Relaxed surfaces of HoSeBr (Pmmn)

Miller indices refer to the conventional cell with roughly a = 4.1 Å, b = 5.6 Å, c = 9.6 Å. A slab's termination, or an adsorbate's site, needn't be the most stable one. Unless it was free, the lattice is the bulk crystal's, which may come from another functional.

A (001) slab (4 Br, 4 Ho and 4 Se atoms), relaxed in r2SCAN+rVV10:
12
Lattice="4.0687 0 0 0 5.5891 0 0 0 29.3523" pbc="T T F"
Br 3.052 1.397 7.64
Ho 1.017 1.397 9.551
Se 1.017 4.192 9.869
Se 3.052 1.397 11.535
Ho 3.052 4.192 11.851
Br 1.017 4.192 13.757
Br 3.052 1.397 15.595
Ho 1.017 1.397 17.502
Se 1.017 4.192 17.818
Se 3.052 1.397 19.483
Ho 3.052 4.192 19.802
Br 1.017 4.192 21.712
